Relaxed crystal structures

Rb2InHfV3O12 (P213), relaxed in r2SCAN+U:
{"group": "P2_13", "cell": {"a": 10.745}, "sites": [["Rb", "4a", 0.7027, 0.7027, 0.7027], ["Rb", "4a", 0.9257, 0.9257, 0.9257], ["Hf", "4a", 0.143, 0.143, 0.143], ["In", "4a", 0.4151, 0.4151, 0.4151], ["V", "12b", 0.456, 0.2297, 0.1261], ["O", "12b", 0.3016, 0.2338, 0.0808], ["O", "12b", 0.5441, 0.2995, 0.0116], ["O", "12b", 0.5019, 0.0821, 0.1516], ["O", "12b", 0.4803, 0.3118, 0.2578]]}

Cs2InHfV3O12 (P213), relaxed in r2SCAN+U:
{"group": "P2_13", "cell": {"a": 10.809}, "sites": [["Cs", "4a", 0.7078, 0.7078, 0.7078], ["Cs", "4a", 0.9263, 0.9263, 0.9263], ["Hf", "4a", 0.142, 0.142, 0.142], ["In", "4a", 0.414, 0.414, 0.414], ["V", "12b", 0.4545, 0.2291, 0.1247], ["O", "12b", 0.3005, 0.2324, 0.0826], ["O", "12b", 0.5401, 0.2991, 0.0093], ["O", "12b", 0.5027, 0.0827, 0.1475], ["O", "12b", 0.4784, 0.3108, 0.2563]]}

Ag3In2V3O12 (Ia-3d), relaxed in r2SCAN+U:
{"group": "Ia-3d", "cell": {"a": 12.778}, "sites": [["Ag", "24c", 0.125, 0, 0.25], ["In", "16a", 0, 0, 0], ["V", "24d", 0.375, 0, 0.25], ["O", "96h", 0.9557, 0.0501, 0.1545]]}

AgPb2Zn2V3O12 (I41/acd), relaxed in r2SCAN+U:
{"group": "I4_1/acd", "origin": 2, "cell": {"a": 12.814, "c": 12.622}, "sites": [["Ag", "8b", 0, 0.25, 0.125], ["Pb", "16e", 0.1209, 0, 0.25], ["Zn", "16c", 0, 0, 0], ["V", "8a", 0, 0.25, 0.375], ["V", "16e", 0.3731, 0, 0.25], ["O", "32g", 0.9556, 0.0454, 0.1535], ["O", "32g", 0.1541, 0.9606, 0.0463], ["O", "32g", 0.0468, 0.1517, 0.9558]]}

AgPb2Mg2V3O12 (I41/acd), relaxed in r2SCAN+U:
{"group": "I4_1/acd", "origin": 2, "cell": {"a": 12.809, "c": 12.657}, "sites": [["Ag", "8b", 0, 0.25, 0.125], ["Pb", "16e", 0.1208, 0, 0.25], ["Mg", "16c", 0, 0, 0], ["V", "8a", 0, 0.25, 0.375], ["V", "16e", 0.3729, 0, 0.25], ["O", "32g", 0.9554, 0.0445, 0.1535], ["O", "32g", 0.1537, 0.9606, 0.0456], ["O", "32g", 0.0466, 0.1519, 0.9558]]}

TlPb2Mg2V3O12 (I41/acd), relaxed in r2SCAN+U:
{"group": "I4_1/acd", "origin": 2, "cell": {"a": 12.846, "c": 13.133}, "sites": [["Tl", "8b", 0, 0.25, 0.125], ["Pb", "16e", 0.1191, 0, 0.25], ["Mg", "16c", 0, 0, 0], ["V", "8a", 0, 0.25, 0.375], ["V", "16e", 0.3707, 0, 0.25], ["O", "32g", 0.9532, 0.0376, 0.1545], ["O", "32g", 0.1526, 0.9626, 0.042], ["O", "32g", 0.0468, 0.1525, 0.9529]]}

KPb2Mg2V3O12 (I41/acd), relaxed in r2SCAN+U:
{"group": "I4_1/acd", "origin": 2, "cell": {"a": 12.812, "c": 12.944}, "sites": [["K", "8b", 0, 0.25, 0.125], ["Pb", "16e", 0.1205, 0, 0.25], ["Mg", "16c", 0, 0, 0], ["V", "8a", 0, 0.25, 0.375], ["V", "16e", 0.3728, 0, 0.25], ["O", "32g", 0.9554, 0.0412, 0.1542], ["O", "32g", 0.1533, 0.9609, 0.0436], ["O", "32g", 0.0467, 0.1524, 0.9541]]}

KPb2MgZnV3O12 (I41/a), relaxed in r2SCAN+U:
{"group": "I4_1/a", "origin": 2, "cell": {"a": 12.804, "c": 12.953}, "sites": [["K", "8e", 0, 0.25, 0.875], ["Pb", "16f", 0.1203, 0.0005, 0.749], ["Mg", "8c", 0, 0, 0], ["Zn", "8d", 0, 0, 0.5], ["V", "4a", 0, 0.25, 0.125], ["V", "4b", 0, 0.25, 0.625], ["V", "16f", 0.3725, 0.0004, 0.7491], ["O", "16f", 0.9555, 0.0417, 0.8461], ["O", "16f", 0.1537, 0.9614, 0.9557], ["O", "16f", 0.0466, 0.1523, 0.0459], ["O", "16f", 0.9546, 0.9585, 0.6551], ["O", "16f", 0.1526, 0.0387, 0.5434], ["O", "16f", 0.047, 0.8477, 0.4539]]}

KPb2MgZnV3O12 (Cc), relaxed in r2SCAN+U:
{"group": "Cc", "cell": {"a": 12.863, "b": 13.322, "c": 7.008, "beta": 112.32}, "sites": [["K", "4a", 0.0015, 0.9865, 0.2519], ["Pb", "4a", 0.5045, -0.0024, -0.0091], ["Pb", "4a", 0.0012, 0.2551, 0.2489], ["Mg", "4a", 0.276, 0.6624, 0.3693], ["Zn", "4a", 0.7253, 0.6611, 0.1323], ["V", "4a", -0.0002, 0.7282, 0.2493], ["V", "4a", 0.242, 0.8955, 0.132], ["V", "4a", 0.7611, 0.8956, 0.3717], ["O", "4a", 0.4481, 0.6976, 0.5338], ["O", "4a", 0.5535, 0.6965, 0.9642], ["O", "4a", 0.0991, 0.6467, 0.2307], ["O", "4a", 0.898, 0.6511, 0.2725], ["O", "4a", 0.3242, 0.6624, 0.1072], ["O", "4a", 0.6788, 0.6616, 0.3951], ["O", "4a", 0.1213, 0.4157, 0.3296], ["O", "4a", 0.8824, 0.4165, 0.1791], ["O", "4a", 0.2364, 0.8226, 0.3324], ["O", "4a", 0.7643, 0.8257, 0.1662], ["O", "4a", 0.3206, 0.5096, 0.3831], ["O", "4a", 0.6813, 0.5092, 0.1215]]}

KPb2MgZnV3O12 (Ibca), relaxed in r2SCAN+U:
{"group": "Ibca", "cell": {"a": 12.799, "b": 12.811, "c": 12.949}, "sites": [["K", "8e", 0, 0.25, 0.1258], ["Pb", "8c", 0.1215, 0, 0.25], ["Pb", "8d", 0.25, 0.1307, 0], ["Mg", "8a", 0, 0, 0], ["Zn", "8b", 0.25, 0.25, 0.25], ["V", "8e", 0, 0.25, 0.3755], ["V", "8c", 0.3734, 0, 0.25], ["V", "8d", 0.25, 0.8782, 0], ["O", "16f", 0.9558, 0.0412, 0.1542], ["O", "16f", 0.1534, 0.962, 0.044], ["O", "16f", 0.0466, 0.1524, 0.9544], ["O", "16f", 0.2079, 0.2956, 0.0953], ["O", "16f", 0.2895, 0.0969, 0.2062], ["O", "16f", 0.098, 0.2031, 0.2965]]}
